Relaxed structures: I4/mcm Ir3Si(101) on P63/mmc Cd(0001)

4 cells of Ir3Si(101) on 13 of Cd(0001), with [1-1-1] along [7-5-20]; the film is strained by +2.8% and −2.3% in the plane and +0.3% along its normal. The learned potential PET-MAD placed the film on the substrate, for up to three pairs of terminations. DFT then relaxed up to 6 Å on each side of the interface, with the rest of the substrate held and the rest of the film rigid, and the same atoms of each slab alone.

The interface (65 Cd, 72 Ir and 24 Si atoms), relaxed in r2SCAN+rVV10:
161
Lattice="-2.9809 10.3261 0 -7.4523 -7.7446 0 0 0 38.4" pbc="T T F"
Cd -7.457 -4.303 7.084
Cd -4.476 -4.303 7.084
Cd -8.947 -1.722 7.084
Cd -5.966 -1.722 7.084
Cd -2.986 -1.722 7.084
Cd -7.457 0.86 7.084
Cd -4.476 0.86 7.084
Cd -1.495 0.86 7.084
Cd -8.947 3.441 7.084
Cd -5.966 3.441 7.084
Cd -2.986 3.441 7.084
Cd -4.476 6.023 7.084
Cd -2.986 8.605 7.084
Cd -7.455 -6.022 9.897
Cd -5.965 -3.441 9.897
Cd -7.455 -0.859 9.897
Cd -4.474 -0.859 9.897
Cd -1.493 -0.859 9.897
Cd -8.946 1.722 9.897
Cd -5.965 1.722 9.897
Cd -2.984 1.722 9.897
Cd -7.455 4.304 9.897
Cd -4.474 4.304 9.897
Cd -1.493 4.304 9.897
Cd -5.965 6.885 9.897
Cd -2.984 6.885 9.897
Cd -7.452 -4.303 12.619
Cd -4.471 -4.303 12.619
Cd -8.943 -1.721 12.619
Cd -5.962 -1.721 12.619
Cd -2.981 -1.721 12.619
Cd -7.452 0.861 12.619
Cd -4.471 0.861 12.619
Cd -1.49 0.861 12.619
Cd -8.943 3.442 12.619
Cd -5.962 3.442 12.619
Cd -2.981 3.442 12.619
Cd -4.471 6.024 12.619
Cd -2.981 8.605 12.619
Cd -5.997 -3.383 15.168
Cd -7.542 -0.802 15.229
Cd -7.442 4.325 15.199
Cd -3.026 6.888 15.229
Cd -7.429 -5.956 15.349
Cd -1.475 -0.868 15.26
Cd -4.453 -0.841 15.267
Cd -5.972 1.698 15.327
Cd -2.982 1.681 15.259
Cd -8.961 1.775 15.35
Cd -4.487 4.249 15.262
Cd -5.986 6.905 15.312
Cd -1.518 4.329 15.372
Cd -6.146 -1.489 17.668
Cd -4.591 -3.944 17.83
Cd -1.166 0.744 17.829
Cd -4.73 5.769 17.755
Cd -2.991 3.164 17.877
Cd -5.899 3.273 17.925
Cd -8.753 3.801 17.898
Cd -7.524 -4.095 18.031
Cd -2.739 -1.78 18.028
Cd -7.555 0.906 17.98
Cd -1.853 5.903 18.034
Cd -2.888 8.484 17.968
Cd -4.29 0.579 18.14
Ir -5.997 -2.622 20.078
Ir -2.357 1.441 20.122
Ir -7.502 2.652 20.101
Ir -3.772 6.58 20.104
Ir -1.05 -1.031 20.332
Ir -6.217 0.167 20.328
Ir -2.426 4.165 20.365
Ir -7.721 5.311 20.375
Si -8.138 -1.881 20.543
Ir -3.75 -0.993 20.536
Ir -8.958 0.358 20.517
Si -4.582 1.961 20.489
Si -9.754 3.155 20.472
Ir -5.193 4.25 20.508
Si -6.04 7.016 20.462
Ir -7.455 -4.89 20.608
Ir -4.545 -2.988 22.302
Ir -0.843 0.898 22.306
Ir -6.042 2.198 22.303
Ir -2.29 6.104 22.309
Si -3.019 8.358 22.429
Si -5.222 -0.718 22.479
Si -1.508 3.168 22.476
Si -6.683 4.474 22.458
Ir -7.209 -2.817 22.585
Ir -3.522 1.063 22.564
Ir -8.72 2.349 22.556
Ir -4.966 6.245 22.555
Ir -6.035 -5.278 22.825
Ir -2.331 -1.387 22.798
Ir -7.522 -0.101 22.786
Ir -3.795 3.783 22.789
Ir -6.954 5.827 24.449
Ir -5.481 0.669 24.457
Ir -1.75 4.544 24.452
Ir -3.243 9.696 24.45
Ir -8.027 -5.662 24.733
Si -6.235 -3.833 24.748
Ir -4.3 -1.792 24.729
Ir -9.506 -0.49 24.737
Si -2.523 0.044 24.728
Si -7.745 1.329 24.728
Ir -5.782 3.375 24.724
Si -4.014 5.204 24.729
Ir -7.023 -1.574 25.002
Ir -3.297 2.298 25.002
Ir -8.513 3.589 25.002
Ir -4.787 7.461 25.002
Ir -7.673 -3.692 26.642
Ir -3.947 0.181 26.642
Ir -9.164 1.471 26.642
Ir -5.437 5.344 26.642
Si -6.958 -6.6 26.93
Ir -5.195 -4.757 26.918
Si -3.232 -2.728 26.93
Si -8.448 -1.437 26.93
Ir -1.469 -0.885 26.918
Ir -6.685 0.406 26.918
Si -4.722 2.435 26.93
Ir -2.959 4.278 26.918
Ir -5.501 -2.025 27.173
Ir -1.775 1.847 27.173
Ir -6.992 3.138 27.173
Ir -3.266 7.01 27.173
Ir -7.146 -5.122 28.849
Ir -3.42 -1.25 28.849
Ir -8.637 0.041 28.849
Ir -4.911 3.913 28.849
Ir -7.463 -2.416 29.047
Ir -3.737 1.456 29.047
Ir -8.953 2.747 29.047
Ir -5.227 6.619 29.047
Si -5.727 -0.611 29.163
Si -2.001 3.261 29.163
Si -7.217 4.552 29.163
Si -3.491 8.424 29.163
Ir -4.984 -3.505 29.319
Ir -1.258 0.367 29.319
Ir -6.475 1.658 29.319
Ir -2.749 5.53 29.319
Ir -5.689 -5.6 31.071
Ir -1.963 -1.728 31.071
Ir -7.18 -0.437 31.071
Ir -3.454 3.435 31.071
Ir -4.688 -1.55 31.222
Ir -0.962 2.322 31.222
Ir -6.179 3.613 31.222
Ir -2.452 7.485 31.222
Si -6.353 -3.29 31.333
Si -2.626 0.582 31.333
Si -7.843 1.873 31.333
Si -4.117 5.745 31.333
Ir -8.648 -2.763 31.375
Ir -4.922 1.109 31.375
Ir -10.139 2.4 31.375
Ir -6.413 6.273 31.375

The strained slab of I4/mcm Ir3Si(101) alone (72 Ir and 24 Si atoms), relaxed in r2SCAN+rVV10:
96
Lattice="-2.9809 10.3261 0 -7.4523 -7.7446 0 0 0 25.6" pbc="T T F"
Ir -6.081 -2.526 7.208
Ir -2.354 1.346 7.208
Ir -7.571 2.637 7.208
Ir -3.845 6.509 7.208
Si -8.389 -2.009 7.256
Si -4.662 1.863 7.256
Si -9.879 3.154 7.255
Si -6.153 7.026 7.256
Ir -6.32 0.125 7.406
Ir -2.594 3.997 7.406
Ir -7.81 5.288 7.406
Ir -4.085 9.16 7.406
Ir -7.527 -4.833 7.569
Ir -3.801 -0.96 7.569
Ir -9.017 0.33 7.569
Ir -5.291 4.203 7.569
Ir -4.537 -3.007 9.266
Ir -0.811 0.865 9.266
Ir -6.027 2.156 9.266
Ir -2.301 6.028 9.266
Ir -7.257 -2.791 9.539
Si -5.239 -0.728 9.492
Ir -3.531 1.081 9.539
Ir -8.748 2.372 9.539
Si -1.512 3.144 9.492
Si -6.729 4.435 9.492
Ir -5.022 6.244 9.539
Si -3.003 8.307 9.492
Ir -6.073 -5.269 9.78
Ir -2.347 -1.397 9.78
Ir -7.563 -0.106 9.78
Ir -3.837 3.766 9.78
Ir -5.499 0.669 11.443
Ir -1.773 4.541 11.443
Ir -6.99 5.832 11.443
Ir -3.264 9.704 11.443
Ir -8.044 -5.653 11.685
Si -6.278 -3.805 11.688
Ir -4.318 -1.781 11.685
Ir -9.535 -0.49 11.685
Si -2.552 0.067 11.688
Si -7.768 1.358 11.688
Ir -5.809 3.382 11.685
Si -4.042 5.23 11.688
Ir -7.04 -1.563 11.984
Ir -3.314 2.31 11.984
Ir -8.53 3.6 11.984
Ir -4.804 7.473 11.984
Ir -7.69 -3.68 13.624
Ir -3.964 0.192 13.624
Ir -9.181 1.483 13.624
Ir -5.455 5.355 13.624
Si -6.975 -6.588 13.912
Ir -5.212 -4.746 13.9
Si -3.249 -2.716 13.912
Si -8.466 -1.425 13.912
Ir -1.486 -0.873 13.9
Ir -6.702 0.417 13.9
Si -4.739 2.447 13.912
Ir -2.976 4.29 13.9
Ir -5.519 -2.013 14.155
Ir -1.792 1.859 14.155
Ir -7.009 3.15 14.155
Ir -3.283 7.022 14.155
Ir -7.163 -5.111 15.831
Ir -3.437 -1.239 15.831
Ir -8.654 0.052 15.831
Ir -4.928 3.925 15.831
Ir -7.48 -2.404 16.029
Ir -3.754 1.468 16.029
Ir -8.97 2.759 16.029
Ir -5.244 6.631 16.029
Si -5.744 -0.599 16.145
Si -2.018 3.273 16.145
Si -7.234 4.564 16.145
Si -3.508 8.436 16.145
Ir -5.002 -3.494 16.3
Ir -1.276 0.379 16.3
Ir -6.492 1.669 16.3
Ir -2.766 5.542 16.3
Ir -5.707 -5.588 18.053
Ir -1.98 -1.716 18.053
Ir -7.197 -0.425 18.053
Ir -3.471 3.447 18.053
Ir -4.705 -1.538 18.204
Ir -0.979 2.334 18.204
Ir -6.196 3.625 18.204
Ir -2.469 7.497 18.204
Si -6.37 -3.278 18.315
Si -2.643 0.594 18.315
Si -7.86 1.885 18.315
Si -4.134 5.757 18.315
Ir -8.665 -2.751 18.357
Ir -4.939 1.121 18.357
Ir -10.156 2.412 18.357
Ir -6.43 6.284 18.357
